Relaxed structures: Fm-3m ScS(100) on Fm-3m NaF(100)

4 cells of ScS(100) on 5 of NaF(100), with [01-1] along [01-3]; the film is strained by −2.4% and −2.4% in the plane and +0.8% along its normal. The learned potential PET-MAD placed the film on the substrate, for up to three pairs of terminations. DFT then relaxed up to 6 Å on each side of the interface, with the rest of the substrate held and the rest of the film rigid, and the same atoms of each slab alone.

The strained slab of Fm-3m ScS(100) alone (20 S and 20 Sc atoms), relaxed in r2SCAN+rVV10:
40
Lattice="3.2144 6.4288 0 -6.4288 3.2144 0 0 0 24" pbc="T T F"
S -1.588 2.376 6.623
S -4.803 3.984 6.623
S 0.019 5.591 6.623
S -3.195 7.198 6.623
Sc 0.822 3.18 7.017
Sc -2.392 4.787 7.017
Sc 2.43 6.394 7.017
Sc -0.785 8.002 7.017
Sc -1.587 2.377 9.345
Sc -4.801 3.984 9.345
Sc 0.02 5.591 9.345
Sc -3.194 7.199 9.345
S 0.824 3.181 9.457
S -2.39 4.788 9.457
S 2.431 6.395 9.457
S -0.783 8.002 9.457
S -1.586 2.38 12.004
Sc 0.825 3.184 12.004
S -4.8 3.987 12.004
Sc -2.389 4.791 12.004
S 0.021 5.595 12.004
Sc 2.432 6.398 12.004
S -3.193 7.202 12.004
Sc -0.782 8.005 12.004
S 0.823 3.178 14.553
S -2.392 4.785 14.553
S 2.43 6.392 14.553
S -0.785 8 14.553
Sc -1.587 2.374 14.663
Sc -4.801 3.982 14.663
Sc 0.02 5.589 14.663
Sc -3.194 7.196 14.663
Sc 0.821 3.178 17.021
Sc -2.393 4.785 17.021
Sc 2.428 6.393 17.021
Sc -0.786 8 17.021
S -1.59 2.375 17.373
S -4.804 3.982 17.373
S 0.017 5.589 17.373
S -3.197 7.196 17.373
